Relaxed structures: Sb10Se3

In Sb10Se3, one Se atom in 12 (6-fold site) was replaced by P, S or Br. All runs used one cell of 52 atoms, in which the atoms and the lattice relaxed.

Sb10Se3 (R-3m), relaxed in r2SCAN+D3(BJ):
{"group": "R-3m", "cell": {"a": 4.225, "c": 73.94}, "sites": [["Sb", "6c", 0, 0, 0.0765], ["Sb", "6c", 0, 0, 0.1508], ["Sb", "6c", 0, 0, 0.2359], ["Sb", "6c", 0, 0, 0.3096], ["Sb", "6c", 0, 0, 0.4632], ["Se", "3a", 0, 0, 0], ["Se", "6c", 0, 0, 0.3767]]}

Sb10Se3 (R-3m), relaxed in rVV10:
{"group": "R-3m", "cell": {"a": 4.32, "c": 75.286}, "sites": [["Sb", "6c", 0, 0, 0.0754], ["Sb", "6c", 0, 0, 0.1503], ["Sb", "6c", 0, 0, 0.2371], ["Sb", "6c", 0, 0, 0.3094], ["Sb", "6c", 0, 0, 0.4628], ["Se", "3a", 0, 0, 0], ["Se", "6c", 0, 0, 0.377]]}

P substituting for Se (6-fold site) in Sb10Se3 (R-3m), 1 in 12, relaxed in r2SCAN+D3(BJ):
52
Lattice="8.4416 -0.0107 0.0051 -4.2115 -7.2996 0 -4.2382 2.4485 -24.653" pbc="T T T"
Se -6.269 -1.263 -24.646
Sb -1.912 -3.764 -23.134
Sb -6.244 -3.62 -22.898
Sb -4.196 -0.077 -22.885
Sb 0.076 -0.057 -22.832
Se 0.073 -2.415 -21.454
Se 2.129 1.138 -21.46
Se -4.32 -2.37 -21.422
Se -2.071 1.185 -21.435
Sb -0.029 -4.851 -19.01
Sb -4.257 -4.841 -19.013
Sb -2.152 -1.192 -19.012
Sb 2.065 -1.193 -19.012
Sb -2.143 -3.629 -17.467
Sb 2.076 -3.628 -17.457
Sb -0.048 0.027 -17.452
Sb 4.178 0.015 -17.456
Sb -4.26 -2.405 -15.055
Sb -0.043 -2.409 -15.057
Sb -2.155 1.246 -15.063
Sb 2.064 1.243 -15.057
Sb -4.258 -4.841 -13.506
Sb -0.037 -4.844 -13.507
Sb -2.15 -1.187 -13.507
Sb 2.068 -1.194 -13.509
Sb -2.146 -3.625 -11.163
Sb 2.073 -3.631 -11.157
Sb -0.04 0.025 -11.15
Sb 4.18 0.022 -11.157
Sb -2.138 -6.055 -9.604
Sb 2.076 -6.063 -9.605
Sb -0.038 -2.416 -9.604
Sb 4.184 -2.415 -9.609
Sb -4.248 -4.838 -7.209
Sb -0.027 -4.85 -7.208
Sb -2.146 -1.196 -7.209
Sb 2.089 -1.205 -7.212
Sb -2.137 -3.629 -5.655
Sb -0.026 0.018 -5.674
Sb 2.089 -3.633 -5.645
Sb 4.19 0.008 -5.644
Se 4.157 -2.4 -3.289
Se -2.098 -6.172 -3.217
Se 2.182 -6.139 -3.22
Se 0.074 -2.39 -3.219
Sb 2.253 -1.306 -1.895
Sb 4.288 -5.105 -1.659
Sb 0.101 -4.94 -1.71
Sb 6.567 -1.162 -1.67
P 4.138 -7.254 -0.048
Se 0.095 -7.245 -0.013
Se 2.116 -3.766 -0.013

P substituting for Se (6-fold site) in Sb10Se3 (R-3m), 1 in 12, relaxed in rVV10:
52
Lattice="8.633 -0.0141 0.0037 -4.3043 -7.4543 0.0001 -4.331 2.5004 -25.0979" pbc="T T T"
Sb -1.93 -3.854 -23.511
Sb -6.4 -3.703 -23.295
Sb -4.29 -0.051 -23.295
Sb 0.048 -0.027 -23.292
Se 0.055 -2.502 -21.836
Se -4.403 -2.425 -21.813
Se -2.143 1.237 -21.819
Se 2.195 1.205 -21.835
Sb -4.343 -4.944 -19.459
Sb -2.194 -1.223 -19.459
Sb 2.125 -1.228 -19.459
Sb -0.019 -4.96 -19.449
Sb -2.182 -3.711 -17.883
Sb 2.136 -3.713 -17.871
Sb -0.04 0.022 -17.876
Sb 4.283 0.005 -17.871
Sb -4.349 -2.461 -15.366
Sb -0.035 -2.466 -15.369
Sb -2.195 1.265 -15.374
Sb 2.117 1.261 -15.369
Sb -4.344 -4.951 -13.794
Sb -0.027 -4.956 -13.799
Sb -2.189 -1.22 -13.794
Sb 2.124 -1.228 -13.797
Sb -2.184 -3.711 -11.322
Sb 2.13 -3.719 -11.316
Sb -0.032 0.016 -11.309
Sb 4.284 0.012 -11.316
Sb -2.173 -6.194 -9.74
Sb 2.136 -6.205 -9.741
Sb -0.028 -2.479 -9.74
Sb 4.289 -2.478 -9.748
Sb -4.33 -4.951 -7.238
Sb -0.015 -4.963 -7.236
Sb -2.182 -1.232 -7.238
Sb 2.144 -1.24 -7.246
Sb -2.171 -3.718 -5.657
Sb -0.015 0.007 -5.674
Sb 2.153 -3.718 -5.65
Sb 4.296 -0.009 -5.65
Se -2.121 -6.254 -3.284
Se 2.196 -6.237 -3.295
Se 0.052 -2.489 -3.284
Se 4.271 -2.468 -3.329
Sb 2.325 -1.342 -1.878
Sb 0.059 -5.002 -1.821
Sb 4.366 -5.18 -1.685
Sb 6.673 -1.184 -1.683
P 4.217 -7.404 -0.048
Se 2.197 -3.774 -0.01
Se -2.122 -3.747 0.002
Se 4.368 -0.014 -0.01

S substituting for Se (6-fold site) in Sb10Se3 (R-3m), 1 in 12, relaxed in r2SCAN+D3(BJ):
{"group": "R-3m", "cell": {"a": 8.443, "c": 73.815}, "sites": [["S", "3a", 0, 0, 0], ["Sb", "6c", 0, 0, 0.0763], ["Sb", "6c", 0, 0, 0.1507], ["Sb", "6c", 0, 0, 0.2361], ["Sb", "6c", 0, 0, 0.3095], ["Sb", "6c", 0, 0, 0.4631], ["Sb", "18h", 0, 0.5, 0.4631], ["Sb", "18h", 0, 0.5, 0.8493], ["Sb", "18h", 0.0001, 0.5001, 0.236], ["Sb", "18h", 0.0004, 0.5002, 0.0763], ["Sb", "18h", 0.0037, 0.5019, 0.6898], ["Se", "6c", 0, 0, 0.3758], ["Se", "9e", 0, 0.5, 0], ["Se", "18h", 0.0013, 0.5007, 0.6234]]}

S substituting for Se (6-fold site) in Sb10Se3 (R-3m), 1 in 12, relaxed in rVV10:
{"group": "R-3m", "cell": {"a": 8.63, "c": 75.186}, "sites": [["S", "3a", 0, 0, 0], ["Sb", "6c", 0, 0, 0.0752], ["Sb", "6c", 0, 0, 0.1502], ["Sb", "6c", 0, 0, 0.2373], ["Sb", "6c", 0, 0, 0.3094], ["Sb", "6c", 0, 0, 0.4627], ["Sb", "18h", 0, 0.5, 0.4627], ["Sb", "18h", 0.0001, 0.5, 0.8498], ["Sb", "18h", 0.0002, 0.5001, 0.2372], ["Sb", "18h", 0.0005, 0.5002, 0.0751], ["Sb", "18h", 0.0038, 0.5019, 0.69], ["Se", "6c", 0, 0, 0.3761], ["Se", "9e", 0, 0.5, 0], ["Se", "18h", 0.0014, 0.5007, 0.6232]]}

Br substituting for Se (6-fold site) in Sb10Se3 (R-3m), 1 in 12, relaxed in r2SCAN+D3(BJ):
{"group": "R-3m", "cell": {"a": 8.494, "c": 73.653}, "sites": [["Br", "3a", 0, 0, 0], ["Sb", "6c", 0, 0, 0.0767], ["Sb", "6c", 0, 0, 0.1509], ["Sb", "6c", 0, 0, 0.2355], ["Sb", "6c", 0, 0, 0.3099], ["Sb", "6c", 0, 0, 0.4633], ["Sb", "18h", 0.0003, 0.5001, 0.1508], ["Sb", "18h", 0.0004, 0.5002, 0.5366], ["Sb", "18h", 0.0007, 0.5004, 0.7644], ["Sb", "18h", 0.001, 0.5005, 0.9231], ["Sb", "18h", 0.0089, 0.5044, 0.3084], ["Se", "6c", 0, 0, 0.3775], ["Se", "9e", 0, 0.5, 0], ["Se", "18h", 0.0002, 0.5001, 0.3768]]}

Br substituting for Se (6-fold site) in Sb10Se3 (R-3m), 1 in 12, relaxed in rVV10:
{"group": "R-3m", "cell": {"a": 8.676, "c": 75.166}, "sites": [["Br", "3a", 0, 0, 0], ["Sb", "6c", 0, 0, 0.0755], ["Sb", "6c", 0, 0, 0.1504], ["Sb", "6c", 0, 0, 0.2367], ["Sb", "6c", 0, 0, 0.3097], ["Sb", "6c", 0, 0, 0.4629], ["Sb", "18h", 0.0003, 0.5001, 0.1503], ["Sb", "18h", 0.0004, 0.5002, 0.537], ["Sb", "18h", 0.0007, 0.5004, 0.7632], ["Sb", "18h", 0.0012, 0.5006, 0.9242], ["Sb", "18h", 0.0087, 0.5044, 0.3083], ["Se", "6c", 0, 0, 0.3776], ["Se", "9e", 0, 0.5, 0], ["Se", "18h", 0.0003, 0.5001, 0.377]]}
